Relaxed structures from a DFT study of the aqueous equilibrium [Co(H2O)6]²⁺ + C2H3N4⁻ ⇌ [Co(C2H3N4)(H2O)5]⁺ + H2O; ligand, in any protonation state: 3-amino-1,2,4-triazole

They can include metastable forms and fragments. Learned potentials proposed many of the starting structures.

A dissolved species (2 C, 1 Co, 13 H, 4 N and 5 O atoms, charge +1, quartet), relaxed in B3LYP-D4 in a continuum of water:
25
pbc="F F F"
Co -0.33 0.291 0.886
C -0.8 -0.938 -3.006
N 0.547 -0.876 -3.117
C 0.922 -0.557 -1.867
N 2.249 -0.373 -1.408
N -0.121 -0.426 -1.042
N -1.242 -0.684 -1.777
H -1.47 -1.172 -3.834
H 2.821 0.077 -2.126
H 2.691 -1.274 -1.203
O -2.442 -0.028 0.517
O -0.589 1.063 2.864
O -0.606 2.302 0.141
O -0.264 -1.615 1.861
O 1.752 0.696 1.06
H -2.37 -0.363 -0.419
H -2.836 -0.749 1.033
H -0.463 2.022 2.95
H -1.455 0.882 3.265
H -0.753 2.343 -0.818
H 0.142 2.897 0.31
H -0.155 -2.368 1.257
H 0.43 -1.721 2.533
H 2.12 0.362 0.185
H 2.222 0.211 1.756

A dissolved species (2 C, 1 Co, 13 H, 4 N and 5 O atoms, charge +1, quartet), relaxed in B3LYP-D4 in a continuum of water:
25
pbc="F F F"
Co -0.536 -0.865 -0.166
C 0.568 2.88 1.319
N 1.748 2.616 0.675
C 1.584 1.409 0.06
N 2.48 0.785 -0.732
N 0.359 0.97 0.329
N -0.276 1.906 1.12
H 0.39 3.778 1.907
H 3.461 1.029 -0.64
H 2.218 -0.188 -0.974
O -2.229 -0.01 0.936
O -1.772 -2.656 -0.395
O 0.086 -1.649 1.844
O -1.53 -0.174 -1.994
O 1.073 -1.618 -1.017
H 2.579 3.206 0.653
H -3.02 0.174 0.406
H -1.866 0.87 1.196
H -2.488 -2.549 -1.042
H -1.27 -3.428 -0.703
H 0.772 -2.327 1.736
H -0.636 -2.102 2.309
H -1.293 0.74 -2.219
H -1.284 -0.695 -2.775
H 0.884 -2.101 -1.834

A dissolved species (2 C, 1 Co, 11 H, 4 N and 4 O atoms, charge +1, quartet), relaxed in B3LYP-D4 in a continuum of water:
22
pbc="F F F"
Co 0.797 0.422 0.64
C -1.854 -0.122 -2.478
N -1.901 -1.411 -2.01
C -1.082 -1.452 -0.922
N -0.849 -2.519 -0.134
N -0.576 -0.234 -0.741
N -1.066 0.598 -1.731
H -2.404 0.22 -3.352
H -0.029 -2.418 0.482
H -1.067 -3.442 -0.497
O -0.417 1.338 2.092
O 2.445 1.342 1.801
O 1.398 -1.334 1.16
O 1.067 2.05 -0.699
H -2.429 -2.187 -2.406
H 0 1.499 2.954
H -1.258 0.892 2.284
H 3.299 0.905 1.653
H 2.606 2.279 1.601
H 1.942 -1.372 1.959
H 1.079 2.956 -0.351
H 0.298 1.987 -1.308

A dissolved species (2 C, 1 Co, 9 H, 4 N and 3 O atoms, charge +1, quartet), relaxed in B3LYP-D4 in a continuum of water:
19
pbc="F F F"
Co 1.244 0.24 0.065
C -1.288 -1.165 1.165
N -0.686 -0.359 0.234
C -1.676 -0.041 -0.627
N -1.557 0.759 -1.696
N -2.801 -0.647 -0.198
N -2.563 -1.365 0.944
H -0.752 -1.597 2.009
H -0.606 1.037 -1.967
H -2.316 0.819 -2.367
O 1.703 1.37 1.714
O 2.368 -1.404 0.542
O 1.254 1.06 -1.638
H -3.727 -0.615 -0.62
H 2.625 1.662 1.812
H 1.156 2.158 1.868
H 2.254 -2.196 -0.01
H 3.327 -1.286 0.644
H 2.043 1.569 -1.875

A dissolved species with 12 outer waters (2 C, 1 Co, 37 H, 4 N and 17 O atoms, charge +1, quartet), relaxed in B3LYP-D4 in a continuum of water:
61
pbc="F F F"
Co -0.519 0.114 0.602
C -0.377 -2.255 -2.845
N 0.939 -1.934 -2.822
C 1.03 -1.146 -1.729
N 2.21 -0.596 -1.258
N -0.148 -0.987 -1.119
N -1.067 -1.702 -1.859
H -0.833 -2.894 -3.602
H 2.106 0.385 -0.989
H 2.992 -0.729 -1.896
O -2.446 0.691 -0.078
O -0.795 1.384 2.34
O 0.603 1.698 -0.301
O -1.582 -1.394 1.718
O 1.386 -0.538 1.463
H -2.561 0.902 -1.036
H -2.937 1.334 0.47
H -0.214 2.178 2.263
H -1.725 1.72 2.37
H 0.358 2.016 -1.204
H 0.824 2.459 0.274
H -2.045 -2.025 1.102
H -0.973 -1.909 2.293
H 1.959 -0.853 0.733
H 1.235 -1.291 2.082
O -2.843 -2.855 -0.148
H -3.742 -2.507 -0.248
H -2.309 -2.428 -0.88
O 1.161 3.245 1.92
H 1.783 2.688 2.455
H 1.229 4.15 2.259
O 0.218 0.234 4.63
H -0.293 0.433 5.428
H -0.265 0.664 3.883
O 3.249 -2.508 -4.196
H 3.764 -3.116 -3.645
H 2.383 -2.377 -3.709
O -3.744 -0.516 3.222
H -2.948 -0.854 2.744
H -3.523 -0.592 4.162
O 4.043 0.105 -4.343
H 3.868 -0.866 -4.249
H 4.44 0.375 -3.501
O 0.439 -2.181 3.396
H 0.369 -1.426 4.032
H 0.758 -2.947 3.895
O 2.533 1.296 3.241
H 2.263 0.651 2.549
H 1.916 1.084 3.969
O -2.436 0.789 -2.782
H -2.115 -0.131 -2.693
H -1.613 1.321 -2.895
O -0.054 2.209 -2.883
H 0.519 1.675 -3.498
H -0.077 3.104 -3.252
O 1.327 0.595 -4.551
H 1.047 -0.284 -4.239
H 2.311 0.558 -4.47
O -3.443 1.961 2.18
H -3.712 1.132 2.655
H -3.923 2.693 2.593

A dissolved species with 12 outer waters (2 C, 1 Co, 37 H, 4 N and 17 O atoms, charge +1, quartet), relaxed in B3LYP-D4 in a continuum of water:
61
pbc="F F F"
Co -0.465 -0.564 -0.153
C -0.095 3.378 1.162
N 1.164 3.279 0.643
C 1.242 2.032 0.105
N 2.295 1.531 -0.605
N 0.087 1.412 0.292
N -0.759 2.27 0.959
H -0.47 4.264 1.671
H 3.212 1.881 -0.321
H 2.238 0.503 -0.697
O -2.439 0.131 0.595
O -1.356 -2.525 -0.446
O -0.044 -1.056 1.995
O -1.011 -0.036 -2.216
O 1.374 -1.157 -0.677
H 1.935 3.98 0.688
H -3.043 0.273 -0.173
H -2.181 1.033 0.9
H -2.188 -2.51 -0.977
H -0.718 -3.05 -0.989
H 0.892 -1.371 1.993
H -0.594 -1.839 2.241
H -0.341 0.592 -2.588
H -1.048 -0.8 -2.84
H 1.35 -1.866 -1.336
O -3.549 -2.385 -2.098
H -4.351 -2.925 -2.029
H -3.832 -1.443 -2.039
O 0.936 1.624 -3.187
H 0.638 2.523 -3.394
H 1.548 1.727 -2.425
O 0.386 -3.66 -2.231
H 0.394 -4.618 -2.375
H -0.175 -3.289 -2.952
O -1.754 -3.194 2.233
H -2.54 -2.632 2.429
H -1.676 -3.146 1.254
O 4.606 2.446 1.249
H 5.528 2.374 1.537
H 4.084 1.867 1.866
O -1.393 -2.276 -3.785
H -2.269 -2.438 -3.361
H -1.556 -2.22 -4.738
O 0.508 1.042 3.712
H 0.195 0.307 3.133
H 0.025 1.82 3.394
O 2.602 -1.567 1.518
H 3.019 -2.438 1.583
H 2.207 -1.485 0.574
O 3.171 0.786 2.834
H 2.267 1.009 3.152
H 3.048 -0.069 2.358
O -3.667 0.327 -1.826
H -4.17 1.052 -2.228
H -2.736 0.406 -2.148
O -3.731 -1.28 2.595
H -3.337 -0.735 1.872
H -4.631 -1.482 2.298
O 3.431 4.871 0.894
H 3.97 4.05 1.032
H 3.765 5.262 0.073
